Relaxed structures: Im-3m Li(100) on Pm-3n V3Sn(100)

2 cells of Li(100) on 1 of V3Sn(100), with [011] along [010]; the film is strained by +0.3% and +0.3% in the plane and −0.4% along its normal. The learned potential PET-MAD placed the film on the substrate, for up to three pairs of terminations. DFT then relaxed up to 6 Å on each side of the interface, with the rest of the substrate held and the rest of the film rigid, and the same atoms of each slab alone.

The interface (14 Li, 5 Sn and 15 V atoms), relaxed in r2SCAN+rVV10:
34
Lattice="4.9276 0 0 0 4.9276 0 0 0 35.84" pbc="T T F"
Sn 2.459 2.446 6.846
V 0.949 4.91 7.06
V 3.971 4.912 7.06
V 4.924 2.452 8.177
V 2.459 1.254 9.42
V 2.459 3.655 9.411
Sn 4.925 4.913 9.546
V 4.927 2.45 10.656
V 1.232 0 11.919
V 3.696 0 11.919
Sn 2.464 2.464 11.919
V 0 2.452 13.152
Sn 0.001 4.914 14.313
V 2.465 1.242 14.398
V 2.465 3.639 14.452
V 0.005 2.456 15.687
V 1.202 4.838 16.71
V 3.736 4.838 16.714
Sn 2.469 2.354 17.073
V 0.007 3.277 17.99
Li 0.02 0.933 19.064
Li 2.473 4.216 19.181
Li 2.486 1.732 20.229
Li 0.015 3.774 20.784
Li 0.026 1.397 22.18
Li 2.483 4.021 22.256
Li 2.489 1.485 24.022
Li 0.025 3.949 24.022
Li 0.022 1.487 25.7
Li 2.486 3.951 25.7
Li 2.485 1.492 27.367
Li 0.021 3.956 27.367
Li 0.018 1.494 29.209
Li 2.481 3.958 29.209

The slab of Pm-3n V3Sn(100) alone (5 Sn and 15 V atoms), relaxed in r2SCAN+rVV10:
20
Lattice="4.9276 0 0 0 4.9276 0 0 0 25.6" pbc="T T F"
Sn 2.459 2.446 7.279
V 0.949 4.91 7.494
V 3.971 4.912 7.494
V 4.924 2.452 8.611
V 2.459 3.655 9.845
V 2.459 1.254 9.854
Sn 4.925 4.913 9.98
V 4.927 2.45 11.09
V 1.232 0 12.353
V 3.696 0 12.353
Sn 2.464 2.464 12.353
V 0 2.463 13.552
V 2.464 1.244 14.836
V 2.464 3.683 14.832
Sn 0 4.927 14.758
V 0 2.462 16.139
V 1.148 0.004 17.199
V 3.779 0.003 17.199
Sn 2.463 2.469 17.413
V 4.927 2.43 18.326

The strained slab of Im-3m Li(100) alone (14 Li atoms), relaxed in r2SCAN+rVV10:
14
Lattice="4.9276 0 0 0 4.9276 0 0 0 24" pbc="T T F"
Li 2.068 0.021 6.637
Li 4.531 2.484 6.639
Li 4.533 0.018 8.505
Li 2.066 2.482 8.505
Li 2.069 0.016 10.235
Li 4.529 2.48 10.235
Li 4.529 0.013 11.989
Li 2.066 2.477 11.989
Li 2.063 0.016 13.667
Li 4.527 2.48 13.667
Li 4.526 0.021 15.333
Li 2.062 2.485 15.333
Li 2.059 0.023 17.176
Li 4.522 2.486 17.176

The interface (14 Li, 5 Sn and 15 V atoms), relaxed in r2SCAN+rVV10:
34
Lattice="4.9276 0 0 0 4.9276 0 0 0 35.84" pbc="T T F"
V 4.902 2.463 6.585
Sn 0.005 4.926 7.511
V 2.467 1.407 7.66
V 2.467 3.518 7.651
V 0.009 2.462 8.775
V 1.228 0.002 10.095
V 3.714 0.003 10.09
Sn 2.473 2.466 10.14
V 0.009 2.465 11.339
Sn 0 0 12.551
V 2.464 1.232 12.551
V 2.464 3.696 12.551
V 4.902 2.465 13.784
Sn 2.434 2.469 14.942
V 1.176 0.003 15.1
V 3.693 0.005 15.055
V 4.896 2.469 16.268
V 2.363 1.314 17.332
V 2.362 3.613 17.351
Sn 4.818 0.004 17.649
Li 4.723 2.473 19.033
Li 1.838 0.039 19.724
Li 4.319 0.016 20.718
Li 2.219 2.5 20.751
Li 4.636 2.486 22.437
Li 1.984 0.033 22.612
Li 4.53 0.03 24.241
Li 2.067 2.494 24.241
Li 2.064 0.033 25.92
Li 4.528 2.496 25.92
Li 4.527 0.037 27.586
Li 2.063 2.501 27.586
Li 2.06 0.039 29.428
Li 4.523 2.503 29.428

The slab of Pm-3n V3Sn(100) alone (5 Sn and 15 V atoms), relaxed in r2SCAN+rVV10:
20
Lattice="4.9276 0 0 0 4.9276 0 0 0 25.6" pbc="T T F"
V 4.902 2.463 7.28
Sn 0.005 4.926 8.206
V 2.467 3.518 8.347
V 2.467 1.407 8.356
V 0.009 2.462 9.47
V 1.228 0.002 10.79
V 3.714 0.003 10.786
Sn 2.473 2.466 10.836
V 0.009 2.465 12.034
Sn 0 0 13.247
V 2.464 1.232 13.247
V 2.464 3.696 13.247
V 0.001 2.464 14.497
Sn 2.465 2.463 15.643
V 1.189 0 15.789
V 3.741 0 15.789
V 0.001 2.463 16.996
V 2.466 1.018 17.907
V 2.465 3.908 17.907
Sn 0.002 4.926 18.478
